Relaxed structures from a DFT study of the Σ3 (771)/(113)[1-10] asymmetric tilt grain boundary in fcc Rh

They can include metastable forms and reference structures, such as a clean host or a free molecule. Learned potentials proposed many of the starting structures, and made any amorphous part.

One form of the boundary (Rh67), relaxed in r2SCAN:
67
Lattice="2.6874 0 0 -1.3437 13.3699 0.0027 0 5.8867 25.9463" pbc="T T T"
Rh 1.344 0 0
Rh 0 9.589 0.344
Rh 0 5.793 0.789
Rh 0 2.031 1.162
Rh 1.344 11.629 1.501
Rh 1.344 7.804 1.876
Rh 1.344 4.047 2.349
Rh 0 13.673 2.676
Rh 0 9.853 2.982
Rh 0 6.031 3.499
Rh 0 2.344 3.874
Rh 1.344 11.872 4.141
Rh 1.344 8.06 4.478
Rh 1.344 4.42 5.19
Rh 0 13.885 5.314
Rh 0 10.038 5.62
Rh 0 2.525 6.51
Rh 0 7.351 6.594
Rh 1.344 12.016 6.771
Rh 0 4.931 7.623
Rh 1.344 9.412 7.812
Rh 0 13.996 7.93
Rh 1.344 6.965 8.87
Rh 0 11.439 8.988
Rh 0 2.59 9.081
Rh 1.344 4.613 10.029
Rh 0 9 10.085
Rh 1.344 13.471 10.169
Rh 0 6.61 11.212
Rh 1.344 11.029 11.26
Rh 0 15.509 11.308
Rh 0 4.186 12.358
Rh 1.344 8.621 12.389
Rh 0 13.055 12.44
Rh 1.344 6.207 13.506
Rh 0 10.641 13.556
Rh 1.344 15.076 13.587
Rh 1.344 3.753 14.637
Rh 0 8.233 14.685
Rh 1.344 12.652 14.733
Rh 0 5.791 15.776
Rh 1.344 10.262 15.86
Rh 0 14.649 15.916
Rh 1.344 16.672 16.865
Rh 1.344 7.823 16.958
Rh 0 12.297 17.075
Rh 1.344 5.266 18.015
Rh 0 9.85 18.133
Rh 1.344 14.331 18.322
Rh 0 7.246 19.174
Rh 1.344 11.911 19.351
Rh 1.344 16.737 19.435
Rh 1.344 9.224 20.325
Rh 1.344 5.377 20.632
Rh 0 14.842 20.755
Rh 0 11.201 21.467
Rh 0 7.39 21.804
Rh 1.344 16.918 22.071
Rh 1.344 13.231 22.446
Rh 1.344 9.409 22.964
Rh 1.344 5.589 23.269
Rh 0 15.214 23.596
Rh 0 11.458 24.069
Rh 0 7.633 24.444
Rh 1.344 17.231 24.783
Rh 1.344 13.469 25.157
Rh 1.344 9.673 25.601

One form of the boundary (Rh64), relaxed in r2SCAN:
64
Lattice="2.6874 0 0 -1.3437 13.3699 0.0063 1.3437 -5.0762 24.7959" pbc="T T T"
Rh 0 11.465 0.235
Rh 0 7.695 0.589
Rh 0 3.936 0.908
Rh 2.687 0.108 1.325
Rh 1.344 9.715 1.778
Rh 1.344 5.972 2.094
Rh 1.344 2.154 2.401
Rh 0 11.702 2.936
Rh 0 8.017 3.299
Rh 0 4.171 3.555
Rh 2.687 0.363 3.922
Rh 1.344 10.098 4.629
Rh 1.344 6.183 4.728
Rh 1.344 2.343 5.042
Rh 0 8.191 5.93
Rh 1.344 -0.376 6.026
Rh 0 4.316 6.185
Rh 0 10.587 7.077
Rh 2.687 1.694 7.229
Rh 1.344 6.296 7.344
Rh 2.687 -0.747 8.317
Rh 1.344 3.727 8.396
Rh 0 8.261 8.497
Rh 1.344 1.289 9.508
Rh 1.344 10.272 9.486
Rh 0 5.765 9.573
Rh 1.344 -1.104 10.671
Rh 2.687 3.325 10.669
Rh 1.344 7.804 10.714
Rh 2.687 0.913 11.816
Rh 1.344 5.357 11.839
Rh 0 9.837 11.816
Rh 2.687 -1.532 12.982
Rh 1.344 2.948 12.959
Rh 0 7.392 12.982
Rh 1.344 0.502 14.084
Rh 0 4.98 14.129
Rh 1.344 9.409 14.127
Rh 2.687 2.541 15.226
Rh 1.344 -1.967 15.312
Rh 1.344 7.017 15.29
Rh 2.687 0.045 16.301
Rh 1.344 4.578 16.402
Rh 0 9.052 16.481
Rh 1.344 2.009 17.454
Rh 0 6.612 17.569
Rh 2.687 -2.282 17.721
Rh 2.687 3.989 18.613
Rh 1.344 8.682 18.772
Rh 2.687 0.114 18.869
Rh 1.344 5.962 19.756
Rh 1.344 2.123 20.07
Rh 1.344 -1.792 20.169
Rh 0 7.942 20.876
Rh 2.687 4.135 21.243
Rh 2.687 0.288 21.499
Rh 2.687 -3.396 21.862
Rh 1.344 6.151 22.397
Rh 1.344 2.333 22.704
Rh 1.344 -1.41 23.02
Rh 0 8.197 23.473
Rh 2.687 4.37 23.89
Rh 2.687 0.611 24.209
Rh 2.687 -3.16 24.563

One form of the boundary (Rh64), relaxed in r2SCAN:
64
Lattice="2.6874 0 0 -1.3437 13.3699 0.0037 0 -1.0338 24.6078" pbc="T T T"
Rh 2.016 4.769 0.112
Rh 2.016 1.017 0.531
Rh 0.672 10.622 1.036
Rh 0.672 6.798 1.313
Rh 0.672 2.996 1.642
Rh -0.672 12.712 2.128
Rh -0.672 8.855 2.599
Rh 2.016 4.959 2.742
Rh 2.016 1.393 3.27
Rh 0.672 11.03 3.687
Rh 0.672 6.801 3.898
Rh 0.672 3.432 4.444
Rh -0.672 13.071 4.834
Rh 0.672 8.852 5.051
Rh 2.016 5.538 5.69
Rh 2.016 1.715 5.986
Rh -0.672 10.761 6.076
Rh 0.672 3.741 7.145
Rh -0.672 8.095 7.117
Rh 0.672 12.725 7.191
Rh 0.672 1.341 8.315
Rh 2.016 5.775 8.287
Rh 0.672 10.203 8.298
Rh 2.016 3.349 9.447
Rh 0.672 7.784 9.434
Rh -0.672 12.236 9.439
Rh 2.016 0.897 10.583
Rh 0.672 5.369 10.58
Rh -0.672 9.809 10.586
Rh 0.672 2.928 11.725
Rh -0.672 7.389 11.745
Rh 0.672 11.842 11.732
Rh 0.672 0.501 12.876
Rh 2.016 4.953 12.863
Rh 0.672 9.415 12.883
Rh 2.016 2.534 14.022
Rh 0.672 6.974 14.028
Rh -0.672 11.446 14.025
Rh 2.016 0.107 15.169
Rh 0.672 4.559 15.174
Rh -0.672 8.994 15.162
Rh 0.672 2.14 16.31
Rh -0.672 6.568 16.321
Rh 0.672 11.002 16.293
Rh 0.672 -0.382 17.417
Rh 2.016 4.248 17.491
Rh 0.672 8.601 17.463
Rh 2.016 1.581 18.532
Rh -0.672 10.628 18.623
Rh -0.672 6.805 18.918
Rh 0.672 3.491 19.557
Rh 2.016 -0.729 19.774
Rh 0.672 8.911 20.164
Rh 0.672 5.542 20.711
Rh 0.672 1.313 20.921
Rh -0.672 10.95 21.338
Rh -0.672 7.384 21.866
Rh 2.016 3.488 22.009
Rh 2.016 -0.37 22.48
Rh 0.672 9.347 22.967
Rh 0.672 5.544 23.295
Rh 0.672 1.721 23.572
Rh -0.672 11.326 24.077
Rh -0.672 7.574 24.496
